Relaxed structures: Fm-3m Au(100) on I4/mmm Rb2HgO2(001)

2 cells of Au(100) on 1 of Rb2HgO2(001), with [010] along [010]; the film is strained by −0.6% and −0.6% in the plane and +0.9% along its normal. The learned potential PET-MAD placed the film on the substrate, for up to three pairs of terminations. DFT then relaxed up to 6 Å on each side of the interface, with the rest of the substrate held and the rest of the film rigid, and the same atoms of each slab alone.

The interface (Au12Hg3O6Rb6), relaxed in r2SCAN+rVV10:
27
Lattice="4.0872 0 0 0 4.0872 0 0 0 46.08" pbc="T T F"
Rb 2.05 2.052 6.647
O 0.009 0.011 7.148
Hg 0.004 0.006 9.117
O 0 0 11.086
Rb 2.044 2.044 11.489
Rb 0 0 13.847
O 2.044 2.044 14.25
Hg 2.044 2.044 16.233
O 2.044 2.044 18.218
Rb 0 0 18.62
Rb 2.044 2.044 20.978
O 4.086 0 21.365
Hg 0.007 0.002 23.334
O 0.016 0.004 25.285
Rb 2.059 2.047 25.885
Au 2.081 0.001 29.048
Au 0.037 2.044 29.048
Au 0.038 0.001 31.108
Au 2.081 2.044 31.113
Au 2.082 0.001 33.185
Au 0.038 2.044 33.185
Au 0.038 0 35.245
Au 2.082 2.044 35.245
Au 0.031 2.034 37.334
Au 2.075 4.078 37.334
Au 2.075 2.034 39.396
Au 0.032 4.078 39.396

The strained slab of Fm-3m Au(100) alone (Au12), relaxed in r2SCAN+rVV10:
12
Lattice="4.0872 0 0 0 4.0872 0 0 0 24" pbc="T T F"
Au 2.084 0.001 6.809
Au 0.04 2.044 6.809
Au 0.038 0.001 8.871
Au 2.082 2.044 8.871
Au 2.082 0.001 10.959
Au 0.039 2.045 10.959
Au 0.041 0.002 13.04
Au 2.085 2.046 13.04
Au 0.034 2.036 15.129
Au 2.078 4.08 15.129
Au 2.078 2.037 17.191
Au 0.035 4.08 17.191
